Relaxed crystal structures

NbIrGe (Pnma), relaxed in LDA:
{"group": "Pnma", "cell": {"a": 6.392, "b": 3.858, "c": 7.34}, "sites": [["Nb", "4c", 0.0265, 0.25, 0.1796], ["Ir", "4c", 0.1434, 0.25, 0.561], ["Ge", "4c", 0.2578, 0.25, 0.8769]]}
